Relaxed structures from a DFT study of interstitial O near the interface of amorphous Al2O3 on amorphous InGaZnO4

They can include metastable forms and reference structures, such as a clean host or a free molecule. Learned potentials proposed many of the starting structures, and made any amorphous part.

A periodic cell (Al104Ga40In40O317Zn40, charge -2), relaxed in HSE06:
541
Lattice="11 11 0 -11 11 0 0 0 25.6374" pbc="T T T"
O 7.56 9.456 0.219
O 0.211 9.892 0.247
Ga -2.674 14.718 0.249
O 0.249 20.888 0.231
Ga -2.703 3.741 0.283
O -3.451 9.444 0.26
In 2.578 3.938 0.493
In 2.565 14.955 0.483
O -5.34 7.177 0.617
Zn -4.208 11.187 0.622
Zn 6.88 11.205 0.637
Zn 3.493 11.543 0.64
O 5.716 7.208 0.687
Zn -7.439 11.508 0.668
O -2.019 5.321 1.038
In 3.579 7.519 1.042
In -1.615 20.039 1.035
In -0.046 6.12 1.119
In -7.453 7.505 1.102
O 1.376 7.703 1.094
In -1.622 9.059 1.088
Ga -5.319 16.303 1.076
O -2.04 16.295 1.107
Ga 5.677 16.307 1.07
In -0.089 17.09 1.089
O 1.345 18.67 1.132
O -5.204 14.191 1.184
O 5.842 14.221 1.173
O 3.824 5.403 1.278
O 3.824 16.383 1.313
O -1.929 2.689 1.613
Zn -0.017 2.863 1.592
O -7.69 9.751 1.575
O 3.323 9.816 1.579
O -7.962 13.189 1.63
O 3.026 13.202 1.616
O -1.957 13.659 1.615
Zn -0.046 13.873 1.587
O 0.383 0.94 1.706
O 0.348 11.938 1.725
Zn -9.561 9.619 1.818
Zn 1.445 9.636 1.809
O 0.91 4.454 2.168
O -5.378 11.28 2.203
O 0.895 15.466 2.173
O 5.817 11.28 2.327
O -1.348 7.495 2.528
O 8.811 10.537 2.487
O -1.34 18.515 2.523
O -2.183 10.488 2.608
Ga -5.216 13.057 2.563
Ga 5.826 13.1 2.561
O -4.602 5.583 2.854
Zn -2.557 5.761 2.886
O -4.629 16.548 2.869
Zn -2.553 16.763 2.94
O -6.661 7.702 3.1
O 4.288 7.706 3.058
Ga -0.616 11.281 3.128
Ga 10.375 11.274 3.073
In -6.692 9.887 3.429
Ga -8.144 13 3.426
Ga 2.853 13.016 3.42
Zn -2.135 2.852 3.525
O 0.424 9.695 3.494
In 4.274 9.873 3.453
Zn -2.185 13.802 3.518
O 0.419 20.716 3.495
O 1.09 6.696 3.677
O 1.119 17.724 3.745
O -3.863 12.932 3.813
O 7.172 13.047 3.815
Ga 1.372 4.854 3.941
Ga -0.24 7.938 3.949
O -6.39 13.636 3.902
O 4.609 13.668 3.859
Ga 1.36 15.873 3.95
Ga -0.23 18.957 3.932
Zn -5.98 15.636 3.992
Zn 5.016 15.688 3.978
In 7.388 10.894 4.122
O -8.081 11.328 4.112
O 2.911 11.345 4.128
O -1.72 4.563 4.249
Zn 2.895 7.106 4.258
In 6.021 7.314 4.256
In -4.937 7.367 4.323
In -3.491 10.887 4.324
O 1.649 14.002 4.348
O -1.722 15.489 4.272
Zn 2.94 18.114 4.327
O 1.661 2.991 4.361
O -4.922 9.434 4.385
O 6.035 9.371 4.391
O -0.873 1.449 4.471
O 3.232 5.167 4.547
O -0.914 12.423 4.538
O 3.224 16.166 4.558
Zn -9.364 10.158 5.025
Zn 1.616 10.153 5.024
O -3.101 17.893 4.995
O -3.098 6.955 5.121
O 2.991 8.816 5.128
O -7.976 8.844 5.153
O 8.753 10.077 5.508
Ga -5.279 13.364 5.532
Ga 5.716 13.401 5.485
O -4.804 15.163 5.53
O 6.184 15.204 5.523
Zn 0.095 13.912 5.632
Zn 0.145 2.953 5.675
O -0.329 8.081 5.738
O -2.188 10.092 5.742
O -0.364 19.115 5.726
O 0.872 4.894 5.853
O 6.572 11.864 5.922
O 0.841 15.892 5.872
In -2.747 5.028 5.961
In -2.758 16.006 5.955
O 5.085 6.816 6.109
O -5.947 6.858 6.126
O -4.33 11.913 6.076
In 2.806 4.023 6.344
In 2.773 15.007 6.341
In 9.787 11.541 6.485
O -6.86 13.306 6.585
O 4.143 13.307 6.554
In -2.336 19.231 6.555
Zn 0.319 6.514 6.715
In -2.257 8.223 6.728
O 0.888 10.709 6.748
O -10.148 10.75 6.718
Zn 0.305 17.55 6.696
In -1.158 11.513 6.776
In 3.91 8.279 6.925
O -1.26 2.6 7.022
In -7.074 8.347 6.966
Zn -8.255 11.931 7.129
Zn 2.759 11.917 7.073
O -1.262 13.596 7.096
O 1.504 2.551 7.196
O 1.481 13.507 7.151
O 4.183 10.378 7.28
O -1.595 17.318 7.346
Zn -5.368 5.409 7.381
O -1.549 6.246 7.381
O -6.797 10.426 7.35
Zn -5.36 16.397 7.404
O 1.807 7.636 7.599
O 1.759 18.72 7.604
In 6.387 10.827 7.664
O -3.56 4.45 7.795
O 7.07 8.819 7.802
In -4.553 10.86 7.827
O -3.558 15.459 7.797
O -3.938 8.834 7.891
Ga 0.867 9.235 7.888
Ga 0.843 20.326 7.92
O 3.983 4.497 7.987
O 3.985 15.489 7.952
O 8.451 11.433 8.146
O -2.521 11.441 8.432
O -0.826 8.892 8.512
In 8.108 13.573 8.501
Ga 4.429 13.728 8.515
O 6.099 12.905 8.627
In -2.917 13.594 8.559
Ga -6.612 13.735 8.559
O -0.85 20.083 8.627
O -4.929 12.947 8.691
In 0.283 3.045 8.827
In 0.263 14.054 8.786
Zn -2.41 5.511 9.027
O 4.229 8.329 9.023
Zn -2.436 16.569 8.995
O -6.775 8.366 9.071
O -7.686 12.205 9.124
O 3.352 12.17 9.069
Ga 3.906 10.218 9.169
Ga -7.097 10.261 9.238
O -5.094 6.125 9.267
O 5.926 6.113 9.293
O 1.996 9.748 9.326
O -9.012 9.796 9.361
O -0.041 12.092 9.46
O -0.023 1.12 9.551
O -1.527 3.796 9.633
Zn 2.274 7.577 9.582
In 6.312 8.154 9.647
O -1.523 14.871 9.628
Zn 2.279 18.627 9.571
In -4.684 8.139 9.703
O 5.708 10.416 9.778
O -5.333 10.489 9.907
In 9.373 10.955 9.986
Zn 1.673 11.524 10.033
O 1.704 14.915 9.97
O 1.679 3.932 10.055
Ga -0.998 7.951 10.123
Ga -0.992 18.942 10.134
O -2.644 7.061 10.227
Zn -9.332 11.535 10.167
O -2.657 18.101 10.212
O 4.533 14.451 10.33
O 0.501 17.944 10.346
Ga 4.724 5.301 10.407
O 0.504 6.967 10.438
O -6.485 14.441 10.394
Ga 4.717 16.308 10.38
In -1.604 11.225 10.465
Zn 6.143 12.279 10.544
Zn -4.961 12.437 10.633
O 8.098 12.534 10.579
O -3.005 12.756 10.7
O 3.242 6.436 10.775
O 3.223 17.446 10.773
Ga 2.893 14.017 11.146
Ga 2.862 3.057 11.243
O -1.234 9.387 11.328
O -1.221 20.409 11.291
O 2.185 12.406 11.629
In 1.264 16.369 11.554
In -1.761 2.863 11.727
In 1.201 5.366 11.661
O -8.822 12.439 11.742
In -1.808 14.104 11.715
O -5.067 8.485 11.927
O 5.904 8.509 11.905
O -7.567 9.401 11.885
O 3.393 9.361 11.861
O 5.461 5.947 12.05
O -5.548 5.95 12.021
Zn -3.427 6.283 11.979
Ga 4.25 7.533 11.988
Ga -6.758 7.556 11.996
Zn -3.472 17.379 11.993
O 5.215 12.294 12.211
O 0.024 14.714 12.214
O -0.021 3.715 12.295
O -2.869 4.52 12.372
Zn -5.929 10.384 12.382
Zn 4.968 10.39 12.397
O -5.753 12.306 12.359
O -0.876 12.052 12.546
O 2.866 15.234 12.487
O -2.927 15.635 12.45
O 2.876 4.306 12.557
O -0.863 1.126 12.79
Ga 0.953 12.246 12.96
Ga 0.961 1.272 13.108
Ga -1.182 8.907 13.145
Ga -1.181 19.975 13.1
O -2.678 7.752 13.214
O -2.713 18.849 13.17
Ga 2.295 9.074 13.335
Ga -8.68 9.16 13.363
Zn 4.297 15.99 13.443
O 0.582 19.322 13.359
Zn 4.392 4.954 13.503
O 3.303 7.327 13.521
O 0.557 8.255 13.46
O 3.303 18.352 13.53
O 0.696 16.656 13.572
O 0.571 5.633 13.695
Ga 6.678 8.512 13.743
Ga 5.897 13.118 13.676
O 7.745 13.212 13.75
Ga -4.294 8.434 13.77
Ga -5.042 13.094 13.83
O -3.172 13.237 13.828
O 1.521 10.741 13.853
Al -3.209 4.062 14.04
O -4.648 10.216 14.009
O 6.242 10.277 14.004
O -9.452 10.775 13.98
O 5.869 14.939 14.042
Al 0.169 15.04 14.007
Al 0.092 3.999 14.1
Al -3.181 15.121 14.131
O -5.079 14.899 14.157
O 0.974 13.469 14.274
O 1.043 2.539 14.377
O -1.49 9.957 14.614
O 9.504 10.003 14.568
Al 0.68 18.022 14.595
Al 0.652 6.987 14.727
In -1.643 12.088 14.712
O -1.455 14.94 14.723
O -1.544 3.759 14.834
In 9.282 12.122 14.785
O -3.456 5.556 15.025
O -5.241 7.477 15.112
O -7.901 9.229 15.115
O 3.106 9.232 15.085
O -3.487 16.594 15.124
O 5.727 7.742 15.155
Al 3.736 7.513 15.333
O 5.273 12.481 15.33
O 4.212 5.699 15.425
Al -7.343 7.527 15.386
O 4.098 16.692 15.391
O -0.822 18.316 15.432
O -5.68 12.419 15.48
Al 1.944 10.45 15.596
Al 6.158 10.97 15.627
Al -5.156 5.579 15.694
O -0.795 7.27 15.679
Al -9.034 10.424 15.743
Al -4.769 10.887 15.662
O 1.967 17.798 15.738
O 2.03 6.763 15.751
O 3.064 14.411 15.836
O 3.059 3.389 15.894
Al 1.414 13.518 16.038
O 0.721 15.272 15.956
Al -5.096 16.471 15.954
Al -1.156 20.002 15.993
Al 1.393 2.506 16.148
O 0.662 4.273 16.121
Al 2.489 5.047 16.124
Al -2.372 6.507 16.091
Al -1.197 9.004 16.15
Al 2.438 16.071 16.105
Al -2.317 17.53 16.113
O -3.139 11.344 16.209
O 7.784 11.368 16.188
O 0.489 9.682 16.331
O 2.254 11.995 16.277
O -2.863 8.243 16.365
O 8.223 8.3 16.383
O -8.74 11.99 16.399
O -0.476 12.917 16.388
Al 4.572 13.753 16.412
O 0.463 20.646 16.413
O -0.488 1.876 16.459
O -5.484 9.576 16.507
Al -6.532 13.625 16.578
Al -1.076 14.784 16.563
Al -1.186 3.572 16.674
O 5.74 15.059 16.743
O 5.523 9.8 16.766
Al -4.58 8.109 16.882
Al 6.51 8.245 16.868
O -2.725 14.07 16.892
O -5.369 14.972 16.934
O -2.06 5.144 17.2
O 8.059 13.829 17.233
O -1.638 16.388 17.229
O -4.337 6.301 17.304
O -7.009 7.735 17.33
O 3.947 7.697 17.296
O -4.392 17.472 17.3
Al -2.82 12.418 17.532
Al -3.74 4.351 17.593
O 2.749 10.176 17.697
Al 4.217 9.33 17.843
O -8.27 10.102 17.774
Al 7.865 12.171 17.761
O 2.498 5.228 17.888
Al -6.622 9.491 17.944
O 4.29 12.926 17.924
O 2.401 16.258 17.876
Al 1.007 9.596 18.029
O 1.551 13.575 18.027
Al -4.006 14.641 17.971
O 1.476 2.576 18.101
Al 2.639 12.049 18.125
Al 0.967 20.526 18.143
O -6.904 12.946 18.161
Al 2.713 6.904 18.317
Al -8.466 11.971 18.3
O -0.866 9.11 18.414
Al 2.763 17.924 18.356
O -0.722 3.525 18.508
O 1.332 7.963 18.538
O -4.175 12.971 18.47
O -0.608 14.552 18.454
O 1.279 18.835 18.543
Al 1.12 4.309 18.643
O -5.522 10.812 18.557
Al -0.071 12.817 18.617
Al -0.167 1.803 18.677
O -4.478 8.382 18.692
O 6.69 8.511 18.681
O 6.463 11.547 18.651
O -1.636 11.847 18.681
O -0.814 20.103 18.654
O -10.228 11.199 18.789
O 0.868 11.197 18.796
O 9.268 11.84 18.754
Al 1.166 15.281 18.761
O 0.086 5.759 18.899
Al -3.833 17.741 19.03
Al -3.865 6.742 19.135
Al -1.58 5.062 19.185
Al -0.351 7.452 19.229
O -3.567 15.763 19.229
Al -1.605 16.041 19.152
O -3.579 4.752 19.316
O -2.112 6.856 19.277
Al -5.633 12.434 19.319
O -2.097 17.826 19.31
Al -0.379 18.452 19.349
O 0.171 16.673 19.45
Al 5.104 12.513 19.474
O 4.53 9.367 19.637
Al -1.581 10.305 19.55
Al 9.478 10.349 19.678
O -6.634 9.143 19.847
Al 6.374 9.962 19.774
O 3.417 6.774 19.942
Al -4.813 9.835 19.878
O 3.325 11.897 19.88
O 3.468 17.63 19.964
O -8.125 11.637 20.159
O 5.929 6.431 20.306
O 1.85 4.264 20.353
O -5.043 6.369 20.431
O -3.075 10.026 20.35
O 0.431 12.891 20.411
O 2.012 15.044 20.353
O 0.388 1.938 20.459
O 7.971 10.168 20.496
O 5.968 13.804 20.466
O -5.2 14.029 20.501
Al 4.825 7.793 20.718
Al -9.972 11.224 20.682
Al 0.927 11.175 20.672
Al -6.229 7.666 20.831
O -9.244 9.501 20.8
O 2.043 9.759 20.841
O -5.133 11.55 20.845
Al 6.136 15.608 20.82
O -1.289 4.743 20.922
Al 3.737 10.487 20.932
O 5.548 11.361 20.886
O -1.474 15.584 20.908
Al -4.937 15.747 20.859
O 0.059 7.511 20.96
Al -7.6 10.124 21.015
O -0.628 10.369 21.007
Al 2.89 5.519 21.06
O 10.385 10.537 21.116
Al 2.904 16.391 21.053
O -0.153 18.554 21.097
Al 1.289 2.994 21.463
O -4.862 8.805 21.534
O 6.167 8.801 21.468
Al 1.278 13.917 21.501
Al -0.125 16.733 21.538
Al 1.632 8.171 21.748
Al -4.469 12.945 21.705
O 4.356 15.554 21.697
O 4.302 4.719 21.757
Al 0 5.803 21.763
Al 6.59 12.656 21.812
Al 1.44 19.05 21.806
O 3.588 8.222 22.003
O 1.668 17.213 22
O 1.746 6.309 22.14
O -7.509 8.241 22.058
Al -3.383 9.598 22.052
Al 7.582 9.621 22.121
O 8.247 13.348 22.247
O -3.826 4.83 22.328
O -2.812 13.325 22.296
Al -2.129 4.192 22.389
O -3.892 15.863 22.353
O -9.926 11.395 22.521
O 0.944 11.453 22.488
O -8.329 13.485 22.53
Al -2.188 15.18 22.459
O 0.381 3.964 22.605
O 2.655 13.412 22.563
O 0.335 14.894 22.566
O -7.118 10.872 22.671
Al -0.43 10.203 22.809
O 3.831 10.912 22.753
Al -0.389 21.255 22.845
O -1.939 9.013 22.901
Al 4.115 14.322 22.932
Al -6.886 14.41 22.928
O 9.036 9.095 22.989
O 6.988 11.116 22.999
O -1.253 16.935 22.975
O -1.237 5.931 23.076
O -3.87 11.002 23.146
O -5.426 13.411 23.134
O 5.581 13.35 23.133
O 0.744 8.858 23.255
Al -8.478 11.848 23.276
Al 2.408 11.794 23.299
O 0.696 19.82 23.314
O -5.975 6.496 23.544
Al 4.138 7.963 23.631
Al -5.63 10.815 23.641
Al -4.448 5.763 23.703
O 5.056 6.526 23.721
Al -6.899 7.937 23.661
Al 5.337 10.866 23.708
Al -1.699 18.452 23.685
Al -1.743 7.446 23.752
Al -2.613 12.309 23.759
Al -4.425 16.771 23.768
Al 8.691 12.707 23.852
O -1.095 11.422 24.124
O -1.694 3.529 24.204
O -3.437 7.161 24.193
O 10.01 11.542 24.162
O -1.743 14.694 24.232
O -3.393 18.162 24.201
Al 0.099 3.905 24.305
O -5.677 9.14 24.266
O 5.356 9.168 24.251
Al 0.039 14.895 24.268
O -6.952 14.489 24.694
O 4.06 14.479 24.693
O 2.813 8.092 24.757
O 2.791 19.007 24.795
O -8.838 11.515 24.939
Al 1.014 8.402 24.995
O 2.066 11.481 24.952
Al -5.314 13.638 25.026
Al 5.706 13.644 25.023
Al 1.005 19.366 25.026
O -4.332 4.615 25.098
O -5.853 11.796 25.127
O -4.335 15.604 25.141
O 0.996 5.108 25.2
O -0.757 7.659 25.213
Al -4.472 8.217 25.179
Al 6.542 8.205 25.169
O 5.166 11.815 25.221
O -3.541 12.903 25.171
O 7.491 12.95 25.168
O 0.991 16.064 25.183
O -0.758 18.621 25.21
O 0.581 2.552 25.318
O 0.473 13.518 25.295
Al 0.451 0.721 25.464
Al 0.348 11.713 25.471
